Relaxed structures: R-3m MgAl2Se4(0001) on R-3m SrZrN2(10-14)

7 cells of MgAl2Se4(0001) on 4 of SrZrN2(10-14), with [10-10] along [1-210]; the film is strained by +4.4% and +0.4% in the plane and −1.1% along its normal. The learned potential PET-MAD placed the film on the substrate, for up to three pairs of terminations. DFT then relaxed up to 6 Å on each side of the interface, with the rest of the substrate held and the rest of the film rigid, and the same atoms of each slab alone.

The interface (28 Al, 14 Mg, 80 N, 56 Se, 40 Sr and 40 Zr atoms), relaxed in r2SCAN+rVV10:
258
Lattice="-6.7395 0 0 -3.3697 -14.1523 0 0 0 61.44" pbc="T T F"
Sr -8.425 -7.417 6.906
Sr -5.055 -7.417 6.906
Sr -5.055 -0.341 6.906
Sr -1.685 -0.341 6.906
N -6.747 -12.402 7.128
N -3.377 -12.402 7.128
N -6.747 -5.326 7.128
N -3.377 -5.326 7.128
Zr -8.423 -10.961 7.337
Zr -5.053 -10.961 7.337
N -6.745 -9.385 7.346
N -3.376 -9.385 7.346
Zr -5.053 -3.885 7.337
Zr -1.683 -3.885 7.337
N -6.745 -2.309 7.346
N -3.376 -2.309 7.346
N -8.426 -10.841 9.417
N -5.057 -10.841 9.417
N -5.057 -3.765 9.417
N -1.687 -3.765 9.417
Zr -6.74 -9.233 9.539
Zr -3.371 -9.233 9.539
Zr -6.741 -2.157 9.539
Zr -3.371 -2.157 9.539
Sr -6.738 -12.877 9.578
Sr -3.368 -12.877 9.578
Sr -6.738 -5.801 9.578
Sr -3.368 -5.801 9.578
N -8.426 -7.775 9.702
N -5.056 -7.775 9.702
N -5.056 -0.699 9.702
N -1.687 -0.699 9.702
N -6.74 -9.219 11.832
N -3.37 -9.219 11.832
N -6.74 -2.143 11.832
N -3.37 -2.143 11.832
Sr -8.424 -11.233 11.994
Sr -5.055 -11.233 11.994
Zr -8.424 -7.695 11.994
Zr -5.055 -7.695 11.994
Sr -5.055 -4.157 11.994
Sr -1.685 -4.157 11.994
Zr -5.055 -0.619 11.994
Zr -1.685 -0.619 11.994
N -6.74 -13.247 12.155
N -3.37 -13.247 12.155
N -6.74 -6.171 12.155
N -3.37 -6.171 12.155
N -8.424 -7.614 14.27
N -5.055 -7.614 14.27
N -5.055 -0.538 14.27
N -1.685 -0.538 14.27
Zr -6.74 -13.166 14.431
Zr -3.37 -13.166 14.431
Sr -6.739 -9.628 14.431
Sr -3.37 -9.628 14.431
Zr -6.74 -6.09 14.431
Zr -3.37 -6.09 14.431
Sr -6.74 -2.552 14.431
Sr -3.37 -2.552 14.431
N -8.424 -11.642 14.592
N -5.055 -11.642 14.592
N -5.055 -4.566 14.592
N -1.685 -4.566 14.592
N -6.74 -13.086 16.707
N -3.37 -13.086 16.707
N -6.74 -6.009 16.707
N -3.37 -6.009 16.707
Zr -8.424 -11.562 16.869
Zr -5.055 -11.562 16.869
Sr -8.424 -8.024 16.869
Sr -5.055 -8.024 16.869
Zr -5.055 -4.486 16.869
Zr -1.685 -4.486 16.869
Sr -5.055 -0.947 16.869
Sr -1.685 -0.947 16.869
N -6.74 -10.038 17.03
N -3.37 -10.038 17.03
N -6.74 -2.961 17.03
N -3.37 -2.961 17.03
N -8.424 -11.481 19.145
N -5.055 -11.481 19.145
N -5.055 -4.405 19.145
N -1.685 -4.405 19.145
Sr -6.74 -13.495 19.306
Sr -3.37 -13.495 19.306
Zr -6.739 -9.957 19.306
Zr -3.37 -9.957 19.306
Sr -6.74 -6.419 19.306
Sr -3.37 -6.419 19.306
Zr -6.74 -2.881 19.306
Zr -3.37 -2.881 19.306
N -8.424 -8.433 19.467
N -5.055 -8.433 19.467
N -5.055 -1.357 19.467
N -1.685 -1.357 19.467
N -6.74 -9.876 21.582
N -3.37 -9.876 21.582
N -6.74 -2.8 21.582
N -3.37 -2.8 21.582
Sr -8.424 -11.89 21.744
Sr -5.055 -11.89 21.744
Zr -8.424 -8.352 21.744
Zr -5.055 -8.352 21.744
Sr -5.055 -4.814 21.744
Sr -1.685 -4.814 21.744
Zr -5.055 -1.276 21.744
Zr -1.685 -1.276 21.744
N -6.74 -13.904 21.905
N -3.37 -13.904 21.905
N -6.74 -6.828 21.905
N -3.37 -6.828 21.905
N -8.424 -8.271 24.02
N -5.055 -8.271 24.02
N -5.055 -1.195 24.02
N -1.685 -1.195 24.02
Zr -6.74 -13.824 24.181
Zr -3.37 -13.824 24.181
Sr -6.739 -10.286 24.181
Sr -3.37 -10.286 24.181
Zr -6.74 -6.747 24.181
Zr -3.37 -6.747 24.181
Sr -6.74 -3.209 24.181
Sr -3.37 -3.209 24.181
N -8.424 -12.3 24.342
N -5.055 -12.3 24.342
N -5.055 -5.223 24.342
N -1.685 -5.223 24.342
N -6.742 -13.738 26.47
N -3.371 -13.738 26.469
N -6.741 -6.662 26.471
N -3.371 -6.662 26.468
Zr -8.423 -12.285 26.642
Zr -5.055 -12.284 26.643
Sr -8.429 -8.635 26.615
Sr -5.056 -8.635 26.617
Zr -5.061 -5.207 26.641
Zr -1.683 -5.208 26.641
Sr -5.055 -1.558 26.617
Sr -1.687 -1.558 26.616
N -6.744 -10.682 26.772
N -3.374 -10.679 26.772
N -6.74 -3.606 26.77
N -3.371 -3.601 26.771
N -8.426 -12.148 28.827
N -5.051 -12.149 28.824
N -5.053 -5.071 28.824
N -1.691 -5.07 28.825
Zr -3.371 -3.495 28.84
Zr -6.746 -10.574 28.851
Zr -3.375 -10.566 28.854
Zr -6.741 -3.491 28.863
N -8.42 -9.142 29.063
N -5.059 -9.144 29.067
N -5.06 -2.066 29.067
N -1.683 -2.067 29.063
Sr -3.373 -14.093 29.25
Sr -6.743 -14.092 29.331
Sr -6.746 -7.025 29.275
Sr -3.376 -7.005 29.29
Se -3.32 -9.882 32.325
Se -6.692 -3.808 32.322
Se -6.704 -11.905 32.357
Se -6.703 -7.833 32.433
Se -3.34 -5.84 32.415
Se -3.329 -1.758 32.364
Se -3.339 -13.906 32.462
Al -5.627 -13.916 33.431
Al -8.958 -11.854 33.399
Al -5.563 -9.893 33.364
Al -2.243 -7.875 33.408
Al -5.617 -5.804 33.416
Al -2.199 -3.78 33.363
Al -5.585 -1.81 33.383
Se -5.719 -13.908 35.711
Se -9.082 -11.889 35.687
Se -5.716 -9.871 35.656
Se -2.35 -7.856 35.693
Se -5.716 -5.816 35.701
Se -2.345 -3.803 35.654
Se -5.718 -1.79 35.674
Mg -3.443 -13.913 37.092
Mg -6.812 -11.891 37.092
Mg -3.443 -9.87 37.092
Mg -6.812 -7.848 37.092
Mg -3.443 -5.826 37.092
Mg -6.812 -3.804 37.092
Mg -3.443 -1.782 37.092
Se -7.905 -13.913 38.495
Se -4.536 -11.891 38.495
Se -7.905 -9.87 38.495
Se -4.536 -7.848 38.495
Se -7.905 -5.826 38.495
Se -4.536 -3.804 38.495
Se -1.166 -1.782 38.495
Al -7.957 -13.91 40.785
Al -4.587 -11.889 40.785
Al -7.957 -9.867 40.785
Al -4.587 -7.845 40.785
Al -7.957 -5.823 40.785
Al -4.587 -3.802 40.785
Al -1.218 -1.78 40.785
Se -3.485 -13.911 41.798
Se -6.855 -11.889 41.798
Se -3.485 -9.867 41.798
Se -6.855 -7.846 41.798
Se -3.485 -5.824 41.798
Se -6.855 -3.802 41.798
Se -3.485 -1.78 41.798
Se -7.893 -13.911 45.095
Se -4.524 -11.889 45.095
Se -7.893 -9.867 45.095
Se -4.524 -7.845 45.095
Se -7.893 -5.824 45.095
Se -4.523 -3.802 45.095
Se -1.154 -1.78 45.095
Al -3.42 -13.911 46.108
Al -6.79 -11.89 46.108
Al -3.42 -9.868 46.108
Al -6.789 -7.846 46.108
Al -3.42 -5.824 46.108
Al -6.79 -3.803 46.108
Al -3.42 -1.781 46.108
Se -3.474 -13.912 48.397
Se -6.843 -11.891 48.397
Se -3.474 -9.869 48.397
Se -6.843 -7.847 48.397
Se -3.474 -5.825 48.397
Se -6.843 -3.804 48.397
Se -3.474 -1.782 48.397
Mg -7.936 -13.913 49.801
Mg -4.566 -11.891 49.801
Mg -7.936 -9.87 49.801
Mg -4.566 -7.848 49.801
Mg -7.936 -5.826 49.801
Mg -4.566 -3.804 49.801
Mg -1.196 -1.782 49.801
Se -5.663 -13.914 51.207
Se -9.033 -11.893 51.207
Se -5.663 -9.871 51.207
Se -2.293 -7.849 51.207
Se -5.663 -5.827 51.207
Se -2.293 -3.805 51.207
Se -5.663 -1.784 51.207
Al -5.781 -13.923 53.494
Al -9.151 -11.901 53.494
Al -5.781 -9.879 53.494
Al -2.412 -7.857 53.494
Al -5.781 -5.836 53.494
Al -2.412 -3.814 53.494
Al -5.781 -1.792 53.494
Se -8.046 -13.923 54.512
Se -4.677 -11.901 54.512
Se -8.046 -9.88 54.512
Se -4.677 -7.858 54.512
Se -8.046 -5.836 54.512
Se -4.677 -3.814 54.512
Se -1.307 -1.793 54.512

The strained slab of R-3m MgAl2Se4(0001) alone (28 Al, 14 Mg and 56 Se atoms), relaxed in r2SCAN+rVV10:
98
Lattice="-6.7395 0 0 -3.3697 -14.1523 0 0 0 35.84" pbc="T T F"
Se -3.362 -13.912 6.858
Se -6.732 -11.89 6.853
Se -3.364 -9.869 6.858
Se -6.735 -7.847 6.858
Se -3.364 -5.824 6.856
Se -6.733 -3.804 6.857
Se -3.363 -1.78 6.858
Al -5.628 -13.912 7.874
Al -8.996 -11.892 7.874
Al -5.63 -9.87 7.874
Al -2.26 -7.847 7.875
Al -5.629 -5.826 7.875
Al -2.259 -3.804 7.875
Al -5.629 -1.783 7.875
Se -5.752 -13.909 10.16
Se -9.123 -11.887 10.161
Se -5.752 -9.865 10.161
Se -2.383 -7.844 10.161
Se -5.753 -5.822 10.161
Se -2.382 -3.8 10.161
Se -5.753 -1.778 10.161
Mg -3.481 -13.907 11.567
Mg -6.851 -11.885 11.567
Mg -3.481 -9.864 11.567
Mg -6.851 -7.842 11.567
Mg -3.481 -5.82 11.567
Mg -6.851 -3.798 11.567
Mg -3.481 -1.776 11.567
Se -7.943 -13.907 12.97
Se -4.574 -11.885 12.97
Se -7.944 -9.864 12.97
Se -4.574 -7.842 12.97
Se -7.944 -5.82 12.97
Se -4.574 -3.798 12.97
Se -1.204 -1.776 12.97
Al -7.995 -13.904 15.26
Al -4.625 -11.883 15.26
Al -7.995 -9.861 15.26
Al -4.625 -7.839 15.26
Al -7.995 -5.817 15.26
Al -4.625 -3.796 15.26
Al -1.256 -1.774 15.26
Se -3.523 -13.905 16.273
Se -6.893 -11.883 16.273
Se -3.523 -9.861 16.273
Se -6.893 -7.84 16.273
Se -3.523 -5.818 16.273
Se -6.893 -3.796 16.273
Se -3.523 -1.774 16.273
Se -7.931 -13.905 19.569
Se -4.562 -11.883 19.569
Se -7.931 -9.861 19.569
Se -4.562 -7.839 19.569
Se -7.931 -5.818 19.569
Se -4.562 -3.796 19.569
Se -1.192 -1.774 19.569
Al -3.458 -13.905 20.582
Al -6.828 -11.884 20.582
Al -3.458 -9.862 20.582
Al -6.828 -7.84 20.582
Al -3.458 -5.819 20.582
Al -6.828 -3.797 20.582
Al -3.458 -1.775 20.582
Se -3.512 -13.906 22.872
Se -6.881 -11.885 22.872
Se -3.512 -9.863 22.872
Se -6.881 -7.841 22.872
Se -3.512 -5.819 22.872
Se -6.881 -3.798 22.872
Se -3.512 -1.776 22.872
Mg -7.974 -13.907 24.276
Mg -4.604 -11.885 24.276
Mg -7.974 -9.864 24.276
Mg -4.604 -7.842 24.276
Mg -7.974 -5.82 24.276
Mg -4.604 -3.798 24.276
Mg -1.234 -1.776 24.276
Se -5.701 -13.908 25.681
Se -9.071 -11.886 25.681
Se -5.701 -9.865 25.681
Se -2.331 -7.843 25.681
Se -5.701 -5.821 25.681
Se -2.331 -3.799 25.681
Se -5.701 -1.778 25.681
Al -5.819 -13.917 27.968
Al -9.189 -11.895 27.968
Al -5.82 -9.873 27.968
Al -2.45 -7.851 27.968
Al -5.819 -5.83 27.968
Al -2.45 -3.808 27.968
Al -5.819 -1.786 27.968
Se -8.085 -13.917 28.987
Se -4.715 -11.895 28.987
Se -8.085 -9.874 28.987
Se -4.715 -7.852 28.987
Se -8.085 -5.83 28.987
Se -4.715 -3.808 28.987
Se -1.345 -1.787 28.987
